Relaxed structures: PtTc on amorphous Al2O3

The learned potential PET-MAD made the oxide and the electrode by melting and quenching. DFT then relaxed the atoms toward forces of 0.1 eV/Å.

A periodic stack of oxide and electrode (Al58O87Pt42Tc41), relaxed in r2SCAN:
228
Lattice="10.5 0 0 0 10.5 0 0 0 28.094" pbc="T T T"
O 8.674 2.78 0.057
O 8.825 6.126 0.208
O 0.574 7.082 0.161
Al 1.442 3.37 0.339
Al 8.154 0.023 0.444
O 4.084 0.132 0.503
O 6.238 7.105 0.486
O 8.61 8.693 0.481
O 3.177 2.98 0.678
Al 4.483 1.751 0.78
O 0.006 4.366 0.841
O 1.585 9.778 0.954
Al 4.883 6.155 1.109
O 0.781 1.843 1.304
O 3.253 6.695 1.383
Al 7.201 8.202 1.417
Al 10.224 5.996 1.469
O 6.676 9.808 1.527
Al 8.858 2.728 1.834
O 8.301 1.038 1.941
O 5.526 1.788 2.205
O 7.509 3.835 2.406
O 5.537 5.504 2.572
O 0.901 6.586 2.725
Al 1.82 9.925 2.66
Al 6.682 0.495 2.813
Al 2.565 6.909 2.946
Al 7.416 5.559 3.023
O 9.172 5.902 3.038
O 7.175 7.461 3.024
Al 0.782 1.717 3.071
O 9.979 2.947 3.241
O 2.497 0.928 3.32
Al 6.179 2.997 3.298
O 0.208 10.475 3.348
O 2.547 8.566 3.612
O 3.149 5.68 4.032
O 5.907 9.82 4.132
O 7.033 1.697 4.186
Al 10.371 6.584 4.172
Al 4.96 5.377 4.269
O 4.902 3.595 4.364
Al 6.422 8.137 4.459
O 6.914 5.154 4.667
O 1.216 2.419 4.895
Al 10.345 3.513 4.889
O 0.074 8.127 4.979
Al 10.378 9.894 4.976
Al 2.429 1.188 5.09
O 5.152 7.011 5.061
O 0.572 5.182 5.156
Al 2.355 8.706 5.438
Al 2.337 5.441 5.609
O 4.078 1.404 5.685
O 1.531 10.241 5.68
Al 5.193 10.493 5.659
O 9.041 0.226 5.773
Al 7.693 1.735 5.824
O 8.861 3.226 5.787
O 7.396 8.283 5.905
Al 4.699 3.065 6.122
Al 7.537 4.401 6.126
O 4.021 9.21 6.062
O 2.615 7.117 6.216
O 3.597 4.477 6.369
O 6.456 3.05 6.457
O 6.654 0.378 6.595
Al 4.364 7.532 6.598
Al 7.997 9.735 6.815
O 7.754 5.71 7.191
Al 7.316 7.342 7.505
O 5.571 7.554 7.845
O 8.371 8.632 8.123
Pt 3.808 4.919 8.594
Pt 4.194 2.056 8.737
Pt 1.491 2.34 8.868
Pt 1.6 10.155 8.991
Pt 9.671 0.984 9.175
Pt 7.405 5.224 9.346
Pt 7.165 2.335 9.391
Pt 9.665 3.652 9.361
Pt 2.023 7.413 9.487
Tc 1.47 4.802 9.586
Pt 9.927 6.324 9.655
Tc 4.869 7.119 9.808
Tc 9.779 8.965 9.8
Pt 4.15 9.811 9.904
Pt 7.549 10.394 10.32
Tc 5.348 3.841 10.4
Pt 3.031 2.898 11.035
Tc 5.389 1.4 11.141
Tc 3.318 5.615 11.105
Tc 1.235 9.247 11.341
Pt 0.789 1.359 11.413
Tc 8.625 4.813 11.53
Tc 6.113 5.896 11.555
Pt 6.128 8.673 11.569
Pt 8.809 2.174 11.73
Pt 8.609 7.468 11.738
Tc 0.902 6.857 11.841
Tc 3.499 8.038 11.837
Pt 0.797 4.043 11.991
Pt 3.223 0.375 12.129
Tc 9.458 9.977 12.079
Pt 6.75 3.494 12.65
Tc 7.021 0.531 12.892
Tc 4.251 4.204 12.996
Tc 2.222 2.409 13.53
Pt 2.348 5.862 13.74
Tc 4.813 9.47 13.721
Pt 4.863 1.725 13.836
Pt 10.151 5.597 13.831
Pt 7.566 6.012 13.781
Pt 5.003 6.767 13.811
Tc 10.274 8.232 13.792
Pt 1.138 10.466 13.851
Pt 10.101 2.504 14.019
Tc 7.339 8.665 13.986
Tc 2.493 8.436 14.641
Pt 9.06 0.062 14.83
Tc 7.443 2.258 14.793
Tc 5.81 4.432 15.115
Pt 3.26 3.649 15.47
Tc 3.475 0.303 15.599
Tc 6.529 0.074 15.652
Pt 8.393 4.521 15.834
Tc 1.339 1.716 15.915
Tc 0.54 4.154 15.857
Tc 9.16 7.108 15.927
Tc 1.211 6.758 16.034
Tc 5.139 8.529 15.969
Pt 3.851 6.15 16.223
Tc 6.549 6.488 16.265
Pt 0.415 9.242 16.324
Tc 9.262 2.142 16.549
Pt 5.368 2.247 16.484
Tc 8.005 9.071 16.917
Tc 2.881 8.541 17.173
Tc 5.391 4.542 17.671
Tc 2.127 4.869 17.672
Tc 10.039 5.313 17.809
Tc 4.767 0.014 17.851
Tc 7.202 1.104 17.983
Pt 1.968 0.302 18.06
Pt 3.313 2.594 18.145
Pt 0.677 2.787 18.334
Pt 7.862 3.815 18.332
Pt 9.662 0.16 18.352
Pt 5.11 7.174 18.447
Pt 7.783 6.616 18.498
Tc 10.138 7.813 18.526
Tc 1.757 6.987 18.767
Tc 6.794 9.3 18.929
Tc 5.649 2.424 19.151
Pt 3.583 8.976 19.649
Pt 9.209 2.452 19.993
Al 6.361 5.939 20.466
O 9.629 7.82 20.65
O 1.909 6.385 20.671
O 7.491 9.86 21.003
O 5.808 2.276 21.091
O 4.826 5.092 21.106
O 6.593 7.493 21.379
O 7.242 4.713 21.5
Al 3.391 5.998 21.533
Al 0.404 6.899 21.504
Al 8.207 8.32 21.599
Al 6.617 0.738 21.72
Al 8.947 4.215 21.753
Al 5.689 3.835 22.104
O 10.175 5.467 22.236
O 3.818 7.514 22.329
Al 5.304 8.446 22.304
O 5.154 10.291 22.393
O 1.033 7.865 22.802
O 7.472 1.578 22.934
O 2.757 5.293 23.033
O 4.272 2.766 23.141
O 8.725 8.022 23.315
Al 4.158 0.913 23.451
O 9.056 3.807 23.504
O 2.513 0.775 23.841
O 5.809 4.565 23.802
Al 2.431 7.044 23.79
O 6.064 7.897 23.806
Al 2.917 3.8 23.988
Al 10.447 4.909 24.104
Al 8.256 2.42 24.186
Al 10.344 7.942 24.228
O 1.202 3.556 24.302
Al 5.62 6.229 24.393
O 0.776 6.413 24.682
O 2.714 8.625 24.672
O 0.132 9.655 24.748
Al 5.367 2.951 24.806
Al 7.62 8.088 24.809
O 5.173 1.117 24.898
Al 1.834 10.122 24.902
O 3.996 6.535 24.978
O 9.566 1.62 25.09
O 7.682 9.856 25.238
O 7.035 2.727 25.41
O 3.855 3.632 25.522
Al 0.261 2.832 25.62
O 6.797 6.653 25.686
Al 9.332 10.448 25.67
O 9.212 7.813 25.817
Al 3.976 8.1 25.77
O 9.894 4.343 25.948
Al 6.161 0.06 25.96
O 5.157 9.206 26.251
O 1.941 10.436 26.654
O 1.052 2.314 27.04
Al 7.06 2.663 27.236
O 7.33 4.459 27.214
Al 6.539 5.944 27.244
O 7.058 0.803 27.324
Al 3.875 3.916 27.31
O 3.064 7.943 27.279
O 9.697 0.124 27.42
Al 9.101 4.447 27.546
O 2.26 4.856 27.527
Al 9.527 7.596 27.523
O 5.295 2.705 27.578
O 4.86 5.364 27.65
Al 0.818 0.697 27.942
Al 2.216 6.554 27.929
Al 2.948 9.629 27.868

A periodic stack of oxide and electrode (Al58O87Pt42Tc41), relaxed in r2SCAN:
228
Lattice="10.5 0 0 0 10.5 0 0 0 27.4699" pbc="T T T"
O 4.827 1.201 0.024
O 2.278 2.095 0.081
O 7.111 2.783 0.239
O 2.087 10.147 0.39
O 6.675 7.817 0.509
Al 8.205 1.454 0.631
Al 1.959 8.298 0.7
Al 10.479 10.355 0.949
O 3.894 8.254 1.016
O 0.124 3.456 1.074
O 5.059 3.928 1.1
Al 6.857 4.447 1.118
Al 1.242 4.947 1.233
Al 2.417 1.112 1.494
O 1.948 6.705 1.592
O 0.38 8.671 1.65
O 8.911 0.632 2.026
O 10.193 5.637 1.981
O 0.904 0.82 2.302
Al 9.561 4.019 2.346
O 6.538 5.85 2.301
Al 7.068 7.508 2.261
Al 4.041 3.636 2.515
O 7.827 3.848 2.474
O 2.51 4.514 2.536
Al 10.371 7.277 2.635
O 3.593 1.863 2.716
Al 4.278 8.428 2.713
O 8.639 7.613 3.092
O 5.997 8.707 3.056
Al 2.414 6.156 3.203
Al 10.013 1.156 3.342
O 3.469 9.705 3.618
O 9.906 2.926 3.708
O 3.908 6.947 3.689
O 5.018 4.137 3.941
Al 6.912 4.814 3.875
O 0.99 6.8 4.006
Al 3.979 0.858 4.115
O 5.737 0.71 4.613
O 8.758 5.344 4.571
O 9.829 0.201 4.728
Al 6.216 9.479 4.701
O 6.603 6.441 4.828
Al 8.321 7.121 4.887
O 7.31 3.329 5.084
Al 9.066 3.701 5.086
O 2.456 3.709 5.247
Al 4.953 6.879 5.178
O 7.691 8.916 5.35
Al 4.102 4.051 5.514
Al 3.195 9.289 5.519
O 4.884 8.618 5.561
O 3.151 0.571 5.676
Al 6.368 2.015 5.776
Al 0.852 6.969 5.819
O 9.765 7.784 5.8
Al 9.303 9.536 5.86
O 2.124 8.127 6.069
O 4.77 2.601 6.3
O 4.403 5.63 6.276
O 10.02 2.958 6.364
Al 1.231 3.746 6.508
O 0.807 5.423 6.584
O 7.415 1.29 6.968
Al 3.507 1.544 7.178
Al 9.15 1.706 7.324
O 9.638 10.474 7.34
O 2.088 2.571 7.61
Tc 4.925 6.17 8.209
Pt 4.338 10.232 8.685
Pt 6.344 8.353 8.83
Tc 6.781 0.543 8.992
Pt 9.045 7.861 9.083
Pt 7.047 3.204 9.202
Pt 1.181 7.467 9.222
Tc 3.684 7.78 9.191
Pt 9.982 5.35 9.439
Pt 7.245 5.89 9.446
Pt 1.709 10.099 9.428
Tc 9.42 10.447 9.367
Pt 9.677 2.686 9.507
Pt 2.285 5.069 9.641
Tc 2.047 2.359 9.668
Tc 4.7 2.078 9.798
Tc 4.896 4.57 9.881
Tc 7.743 9.402 10.842
Tc 8.092 1.344 11.097
Tc 10.376 8.934 11.203
Pt 0.294 1.039 11.291
Pt 5.232 8.219 11.341
Tc 0.793 3.71 11.415
Pt 8.51 4.272 11.407
Pt 3.006 0.676 11.487
Tc 3.29 3.494 11.537
Tc 2.466 8.428 11.482
Pt 5.675 0.372 11.578
Pt 0.736 6.393 11.722
Pt 8.525 7 11.715
Pt 6.026 3.039 11.849
Tc 3.551 6.178 11.822
Pt 6.147 5.758 11.959
Tc 9.169 10.389 13.136
Pt 9.544 2.538 13.221
Pt 6.879 9.13 13.435
Tc 1.29 9.962 13.364
Tc 3.929 9.56 13.452
Pt 4.283 1.743 13.618
Tc 1.639 2.108 13.588
Pt 1.984 4.839 13.596
Tc 7.102 1.341 13.714
Tc 9.802 5.213 13.671
Pt 10.054 7.903 13.737
Tc 2.269 7.598 13.839
Pt 7.371 4.133 13.938
Pt 4.652 4.422 13.919
Pt 4.946 7.161 13.931
Tc 7.695 6.761 14.256
Tc 0.053 0.954 15.202
Tc 0.365 3.6 15.348
Tc 2.675 0.472 15.41
Pt 5.529 10.495 15.352
Tc 2.914 3.222 15.499
Tc 5.84 2.652 15.554
Tc 8.254 10.204 15.642
Pt 3.318 5.952 15.741
Tc 0.644 6.197 15.702
Pt 8.42 2.476 15.812
Pt 0.917 8.941 15.788
Tc 6.119 5.496 15.883
Tc 3.561 8.711 16.01
Tc 6.314 8.127 16.145
Pt 8.734 5.152 16.206
Tc 8.914 7.798 16.272
Pt 1.61 1.986 17.433
Pt 6.91 1.185 17.598
Tc 1.788 4.666 17.56
Pt 4.255 2.752 17.731
Tc 6.701 3.904 17.72
Pt 4.503 0.048 17.774
Pt 9.67 0.653 17.768
Tc 9.972 3.286 17.751
Pt 2.309 7.342 17.931
Tc 1.972 10.047 17.878
Pt 4.577 5.42 18.063
Tc 10.306 6.212 18.077
Tc 5.009 8.016 18.055
Tc 7.69 9.149 18.088
Pt 7.287 6.534 18.214
Pt 10.342 8.683 18.384
Tc 8.868 4.649 19.16
Al 3.592 0.469 19.938
Pt 1.563 5.767 19.934
O 7.532 9.004 20.22
O 1.981 10.373 20.193
O 7.271 1.356 20.517
O 4.367 2.02 20.499
O 9.738 1.234 20.847
O 1.795 2.636 20.917
Al 8.451 10.351 20.917
O 9.409 3.994 20.971
Al 7.193 7.422 21.021
Al 8.524 2.457 21.135
O 4.754 10.178 21.092
Al 0.623 0.213 21.236
Al 5.716 1.173 21.288
O 5.348 7.424 21.34
Al 3.377 3.116 21.41
O 3.9 4.824 21.354
Al 0.63 3.747 21.509
O 9.931 9.366 21.575
O 7.01 5.505 21.738
Al 5.266 5.735 21.894
Al 4.554 8.797 22.109
O 1.445 5.128 22.287
O 7.914 10.495 22.636
O 7.792 7.824 22.723
O 8.021 2.892 22.773
O 5.758 1.767 22.891
O 1.02 0.402 22.991
Al 7.981 4.671 23.008
O 3.055 8.864 23.023
O 0.287 3.108 23.162
O 3.526 3.189 23.231
Al 3.058 4.951 23.175
Al 9.072 9.071 23.165
O 4.675 5.734 23.599
O 5.413 9.109 23.625
Al 7.469 1.398 23.704
Al 1.547 9.384 23.735
O 9.403 5.386 23.778
Al 0.235 1.633 24.047
Al 0.46 4.629 24.088
O 0.083 8.489 24.12
Al 6.848 8.289 24.184
Al 4.777 2.305 24.301
O 9.132 1.115 24.586
O 7.168 4.76 24.61
O 2.049 5.363 24.617
Al 4.001 9.661 24.645
O 8.176 9.192 24.886
O 3.858 0.938 24.966
O 6.401 1.382 25.152
Al 5.524 5.383 25.172
O 2.301 9.664 25.291
O 6.445 7.093 25.44
O 1.199 1.785 25.461
O 4.963 3.645 25.63
Al 8.739 5.026 25.569
O 10.18 3.994 25.723
Al 0.007 8 25.862
Al 8.909 0.019 25.993
O 9.241 6.781 26.107
O 5.008 9.283 26.134
Al 2.469 0.783 26.231
Al 2.504 5.923 26.227
O 4.259 6.334 26.362
Al 5.901 0.306 26.471
O 1.553 7.43 26.585
Al 7.637 7.001 26.763
O 10.061 9.415 26.794
Al 0.677 2.891 26.897
O 7.517 0.1 27.148
O 1.855 4.625 27.133
Al 5 7.816 27.121
O 9.797 1.321 27.241
Al 5.351 2.819 27.197
O 7.567 5.28 27.151

A periodic stack of oxide and electrode (Al58O87Pt42Tc41), relaxed in r2SCAN:
228
Lattice="10.5 0 0 0 10.5 0 0 0 28.4256" pbc="T T T"
O 8.388 8.574 0.076
O 6.069 0.166 0.403
O 8.351 1.792 0.443
O 5.799 7.561 0.456
O 0.383 10.386 0.464
Al 6.558 6.016 0.738
Al 6.704 9.018 0.708
Al 9.482 7.357 0.801
Al 9.845 1.127 1.101
Al 3.482 6.22 1.351
Al 1.804 9.058 1.391
Al 2.425 1.675 1.544
O 5.07 5.23 1.477
O 8.107 6.546 1.663
Al 7.16 1.02 1.766
O 0.448 7.818 1.789
O 0.679 2.018 2.052
O 3.347 3.043 2.119
O 6.154 2.357 2.24
O 2.455 0.032 2.286
O 3.161 7.823 2.265
O 2.196 5.412 2.373
O 6.977 9.7 2.383
Al 5.068 3.668 2.477
O 8.925 0.868 2.63
Al 1.041 6.606 3.044
Al 8.292 6.118 3.338
Al 2.581 3.962 3.47
O 10.041 5.723 3.494
Al 10.232 1.502 3.586
O 7.282 4.782 3.786
O 4.263 4.426 3.942
Al 2.357 0.348 4.035
Al 6.876 9.038 3.983
Al 3.565 7.96 4.105
O 8.098 7.699 4.206
O 5.444 8.048 4.31
O 2.66 2.067 4.37
O 1.685 7.508 4.429
O 0.632 0.199 4.477
O 9.823 2.834 4.591
O 1.492 4.604 4.769
O 3.369 9.651 4.781
Al 10.203 4.561 4.911
O 6.931 10.308 5.306
O 5.444 2.449 5.369
Al 7.315 4.51 5.513
Al 4.372 5.074 5.553
O 3.811 6.76 5.572
Al 3.783 2.29 5.744
O 8.831 5.552 5.779
Al 8.607 7.338 5.884
Al 6.728 1.525 6.001
Al 5.491 7.367 6.041
O 5.978 5.543 6.105
O 10.075 8.256 6.114
Al 0.19 9.974 6.119
O 7.844 2.92 6.232
Al 1.282 7.561 6.18
Al 9.564 2.435 6.43
O 3.349 3.903 6.415
Al 1.701 4.496 6.603
Al 3.408 9.802 6.635
O 9.701 0.746 6.691
O 0.136 3.761 6.742
O 7.168 7.948 6.702
O 1.735 9.21 6.738
O 3.442 1.009 6.845
O 4.889 8.887 6.946
Al 6.526 9.59 7.001
O 1.427 6.136 7.17
O 6.57 0.735 7.592
Pt 3.516 2.237 8.791
Pt 4.231 5.356 9.004
Tc 1.605 5.681 9.38
Tc 6.583 1.568 9.466
Pt 9.05 0.939 9.628
Pt 1.083 1.898 9.81
Pt 0.523 8.118 9.762
Pt 2.825 10.192 9.993
Pt 3.222 7.593 10.108
Pt 8.212 3.594 10.175
Tc 5.501 3.579 10.257
Pt 6.017 6.947 10.357
Pt 8.556 8.9 10.365
Tc 2.77 3.864 10.584
Pt 6.013 9.567 10.702
Tc 4.694 1.233 10.798
Pt 9.024 6.234 10.79
Pt 0.211 4.117 10.892
Tc 0.441 10.256 11.139
Tc 1.308 6.601 11.703
Tc 9.591 1.919 11.883
Pt 4.094 5.633 11.853
Tc 6.822 5.029 11.975
Pt 6.883 2.164 12.171
Pt 2.291 1.267 12.307
Tc 4.618 8.259 12.437
Tc 2.227 8.996 12.428
Tc 7.471 7.577 12.544
Tc 9.927 8.259 12.502
Tc 7.612 10.143 12.737
Pt 4.338 3.054 12.803
Tc 8.92 4.289 12.853
Tc 4.939 0.299 13.066
Pt 2.011 4.398 13.14
Pt 10.196 0.079 13.624
Pt 0.013 6.083 13.902
Pt 5.522 6.32 13.949
Pt 2.765 6.801 14.053
Pt 8.608 2.04 14.33
Pt 0.8 2.422 14.318
Tc 6.198 8.911 14.402
Pt 6.471 3.81 14.465
Pt 3.545 9.299 14.695
Tc 3.334 1.401 14.757
Tc 7.961 6.07 14.835
Tc 8.726 8.597 14.845
Pt 0.876 8.603 14.858
Pt 6.363 1.006 15.089
Tc 3.831 4.605 15.301
Tc 9.511 4.232 15.516
Tc 1.316 5.137 16.037
Tc 4.445 7.03 16.157
Tc 10.033 1.169 16.384
Tc 9.851 6.892 16.434
Tc 4.86 2.508 16.473
Pt 2.191 2.767 16.64
Pt 2.088 10.463 16.599
Pt 6.974 7.667 16.729
Pt 6.024 4.932 16.943
Tc 7.779 10.268 16.866
Pt 7.792 2.677 17.013
Pt 2.016 7.612 17.077
Pt 4.808 9.765 17.137
Tc 10.226 9.332 17.195
Tc 3.392 5.289 17.701
Tc 10.366 3.239 17.85
Tc 8.623 5.134 17.773
Tc 0.549 5.826 18.42
Tc 3.455 1.256 18.489
Pt 6.087 1.239 18.573
Pt 4.741 7.468 18.724
Pt 0.898 0.822 18.788
Tc 8.814 0.938 18.77
Tc 4.53 3.42 18.845
Pt 8.879 7.52 18.812
Pt 6.884 9.214 19.086
Pt 1.932 3.726 19.404
Tc 6.862 3.736 19.432
Tc 6.739 6.018 19.43
Tc 0.885 8.402 19.374
Tc 2.968 9.501 19.448
Tc 2.502 6.663 19.761
Pt 9.682 4.287 20.07
O 9.376 0.564 21.135
Al 8.085 9.798 21.086
O 0.093 8.758 21.255
Al 8.097 1.963 21.403
O 6.75 6.066 21.544
O 6.747 3.374 21.649
O 2.534 10.089 21.575
O 2.934 6.484 21.715
O 4.604 1.303 21.843
Al 0.572 10.447 21.786
Al 3.24 8.376 21.94
O 7.121 0.539 22.024
O 1.123 1.73 21.951
O 5.094 8.762 21.988
Al 2.863 1.465 22.146
O 3.434 3.503 22.142
O 9.47 5.898 22.062
Al 7.974 4.83 22.182
Al 9.663 7.635 22.225
Al 5.126 2.948 22.275
O 9.107 3.196 22.29
Al 6.435 7.596 22.314
O 8.039 8.434 22.289
Al 5.532 10.452 22.448
Al 2.666 5.005 22.701
Al 0.271 2.979 22.844
O 0.976 4.597 23.162
O 0.574 10.07 23.562
O 2.875 8.121 23.68
O 10.484 7.394 23.811
Al 10.06 5.646 23.896
O 2.83 1.286 23.954
O 5.278 2.841 24.047
O 8.125 5.263 23.97
O 5.896 7.19 23.976
O 3.636 5.39 24.201
O 5.254 10.447 24.161
O 0.238 2.346 24.496
Al 4.117 7.11 24.507
Al 1.206 8.503 24.615
Al 1.278 0.775 24.717
Al 4.36 1.435 24.88
Al 6.965 6.135 25.012
Al 4.635 4.139 25.12
O 10.351 5.126 25.633
Al 5.424 9.553 25.705
O 1.869 9.833 25.666
O 5.767 5.207 25.796
O 3.654 2.899 25.912
Al 0.063 3.226 26.05
O 1.757 7.142 25.962
O 4.35 8.091 26.005
O 8.146 6.774 26.198
O 7.012 9.285 26.207
O 4.612 0.467 26.413
O 10.08 9.106 26.416
O 1.045 1.488 26.623
Al 8.466 8.533 26.674
O 8.99 3.467 26.82
Al 8.922 5.331 26.988
Al 1.19 5.787 27.023
Al 2.445 2.537 27.09
O 1.412 3.97 27.139
Al 2.968 7.817 27.087
Al 0.908 10.014 27.185
O 5.995 2.64 27.559
Al 5.048 1.268 27.907
Al 7.596 3.097 27.883
O 10.17 6.194 28.02
O 2.779 6.344 28.129
O 2.273 9.041 28.12
O 7.543 4.896 28.186
O 3.243 1.649 28.394

A periodic stack of oxide and electrode (Al58O87Pt42Tc41), relaxed in r2SCAN:
228
Lattice="10.5 0 0 0 10.5 0 0 0 27.4318" pbc="T T T"
O 8.291 0.068 0.262
O 8.179 2.655 0.498
Al 4.972 4.842 0.471
Al 7.714 6.741 0.608
O 5.431 3.074 0.655
O 5.952 6.249 0.682
O 3.257 4.974 0.947
O 4.658 0.427 1.051
O 3.814 8.235 1.067
Al 2.138 7.321 1.184
O 0.688 6.086 1.267
Al 2.96 9.876 1.271
Al 0.831 1.803 1.419
O 7.063 8.269 1.554
Al 6.966 2.921 1.69
O 1.445 8.88 1.799
Al 8.585 0.465 1.926
O 1.67 3.224 1.882
Al 5.366 7.782 1.91
O 2.243 0.843 2.025
O 8.486 6.434 2.261
O 7.04 1.239 2.49
O 9.957 1.504 2.481
Al 2.205 4.83 2.497
O 9.278 9.504 2.576
Al 5.439 0.489 2.654
O 6.72 4.243 2.746
Al 10.151 6.039 2.729
O 2.617 6.565 2.776
Al 8.267 8.132 2.908
Al 2.83 2.235 3.138
O 5.313 9.312 3.116
O 5.219 6.745 3.424
Al 0.566 8.958 3.436
O 3.392 3.921 3.531
O 4.435 1.493 3.7
O 0.65 4.941 3.676
O 9.999 7.489 3.82
Al 6.481 5.516 3.901
Al 10.43 1.381 4.186
Al 3.388 7.176 4.264
O 1.581 1.977 4.393
O 2.144 8.566 4.367
O 7.492 8.129 4.535
O 0.058 10.193 4.67
Al 5.872 8.911 4.779
O 9.106 2.04 5.146
O 7.91 5.598 5.102
Al 3.946 4.367 5.154
O 5.609 4.841 5.344
O 6.209 0.09 5.371
Al 1.097 5.113 5.399
O 2.819 5.743 5.354
Al 8.967 7.108 5.397
Al 4.855 1.472 5.522
O 4.33 8.299 5.495
Al 2.831 9.309 5.834
Al 7.621 1.133 5.901
O 3.337 0.479 6.028
O 6.452 2.461 5.957
O 3.713 2.876 6.033
Al 2.15 1.973 6.13
Al 7.118 4.173 6.128
O 0.02 6.271 6.093
O 0.97 3.63 6.399
Al 10.243 10.034 6.459
O 9.437 8.394 6.578
Al 9.94 2.623 6.742
O 0.64 1.185 6.753
O 1.355 9.033 6.89
O 8.728 0.396 7.038
O 8.584 3.774 7.06
Al 0.339 7.51 7.341
Pt 1.246 1.635 9.048
Tc 0.854 4.284 9.006
Pt 9.002 1.383 9.067
Tc 9.012 4.09 9.091
Pt 1.631 9.43 9.147
Pt 6.094 3.634 9.188
Pt 1.994 6.756 9.237
Pt 6.37 0.934 9.298
Pt 3.331 3.462 9.314
Pt 9.86 6.563 9.427
Pt 6.54 8.771 9.402
Pt 3.742 0.669 9.474
Pt 7.147 6.113 9.534
Pt 4.46 5.852 9.708
Tc 4.037 8.457 9.761
Tc 10.421 3.003 11.016
Pt 0.118 0.296 11.148
Pt 7.788 2.678 11.122
Pt 5.046 2.283 11.344
Tc 0.605 8.108 11.323
Pt 7.963 10.418 11.326
Tc 2.303 2.122 11.419
Pt 8.455 7.777 11.427
Tc 8.733 5.133 11.498
Pt 0.948 5.412 11.463
Pt 5.282 10.067 11.549
Pt 2.58 9.791 11.599
Tc 6.046 4.748 11.689
Pt 5.695 7.403 11.665
Tc 3.042 7.117 11.762
Tc 3.428 4.436 11.854
Tc 9.225 1.561 13.067
Tc 9.603 9.413 13.176
Tc 6.66 1.212 13.309
Tc 10.042 6.646 13.344
Pt 3.872 0.819 13.509
Tc 10.418 3.991 13.471
Pt 7.34 6.312 13.541
Tc 4.163 8.606 13.54
Tc 6.932 9.161 13.45
Pt 7.64 3.709 13.617
Tc 4.576 5.967 13.58
Pt 1.177 0.622 13.669
Tc 1.537 8.38 13.723
Pt 4.953 3.314 13.825
Tc 2.285 2.991 13.938
Tc 1.966 5.641 13.859
Tc 8.313 0.151 15.19
Pt 8.558 7.958 15.29
Tc 5.575 10.409 15.356
Pt 9.342 2.562 15.484
Tc 9.049 5.263 15.454
Pt 5.843 7.664 15.456
Pt 3.122 7.29 15.63
Tc 6.639 2.21 15.697
Pt 3.546 4.594 15.728
Tc 6.411 4.942 15.68
Tc 0.138 9.678 15.736
Tc 2.861 9.992 15.694
Tc 0.494 6.999 15.786
Tc 0.91 4.168 15.885
Tc 3.837 1.827 15.988
Tc 1.278 1.52 16.186
Tc 7.188 9.229 17.187
Tc 7.458 6.668 17.44
Tc 8.447 1.008 17.592
Pt 5.245 3.484 17.648
Pt 7.959 3.751 17.566
Tc 1.81 5.804 17.594
Pt 4.797 6.199 17.625
Pt 4.52 8.949 17.608
Pt 1.78 8.558 17.699
Pt 5.683 0.903 17.824
Pt 9.584 8.276 17.833
Pt 2.583 3.251 17.904
Tc 10.018 5.593 17.909
Tc 2.761 0.543 18.041
Tc 0.048 0.238 18.147
Pt 10.443 2.947 18.084
Pt 6.469 5.162 19.344
Tc 6.204 7.737 19.382
Tc 7.526 9.606 19.556
O 9.576 5.961 19.935
Pt 5.077 10.159 20.037
Al 9.971 7.688 20.162
O 0.074 0.272 20.346
O 2.815 0.368 20.319
Al 1.456 9.853 20.845
O 7.97 1.461 20.884
O 1.104 8.088 20.914
Al 9.401 4.671 21.075
O 8.714 8.521 21.138
Al 9.652 1.452 21.218
Al 3.856 1.551 21.224
O 7.606 4.268 21.216
O 5.172 2.822 21.294
O 10.316 3.128 21.324
Al 6.889 2.626 21.561
O 6.257 7.213 21.598
O 2.802 2.986 21.744
O 0.96 5.533 21.746
Al 1.321 3.82 22.029
Al 2.093 6.937 22.019
O 3.495 5.672 22.145
O 3.575 8.122 22.222
Al 4.264 4.044 22.279
Al 7.43 8.431 22.339
Al 7.344 5.758 22.489
O 9.106 5.509 22.645
O 1.675 10.157 22.625
Al 4.789 6.808 22.669
O 4.156 0.742 22.919
O 5.772 5.059 22.898
O 9.615 0.852 22.971
Al 3.354 9.661 23.038
O 7.005 9.866 23.11
O 6.795 2.057 23.35
Al 7.929 0.69 23.647
Al 0.135 5.779 23.564
O 0.889 4.113 23.715
O 1.316 7.182 23.726
O 7.534 7.233 23.661
Al 0.562 0.315 23.828
Al 5.12 1.771 24.026
O 4.442 3.394 23.993
O 5.006 6.754 24.494
Al 5.245 4.914 24.746
O 3.303 9.067 24.698
O 1.175 1.697 24.784
Al 0.451 3.292 25.166
O 9.936 5.748 25.197
Al 6.631 7.268 25.213
Al 1.701 8.219 25.181
O 0.776 9.767 25.235
O 8.216 0.447 25.375
O 6.91 5.248 25.42
O 9.225 3.094 25.553
O 4.946 1.016 25.67
Al 8.55 4.764 25.852
O 5.926 9.004 25.913
Al 4.354 9.771 25.937
O 4.304 4.618 26.235
Al 1.595 0.76 26.264
O 1.127 4.319 26.476
O 7.907 7.768 26.469
Al 7.587 9.545 26.464
Al 8.869 1.6 26.721
O 1.527 7.248 26.678
O 2.862 2.244 26.903
Al 0.224 5.901 26.904
O 2.835 10.143 26.908
Al 2.754 4.011 26.97
O 0.218 1.355 27.25
Al 4.517 1.744 27.297
O 8.938 5.524 27.389
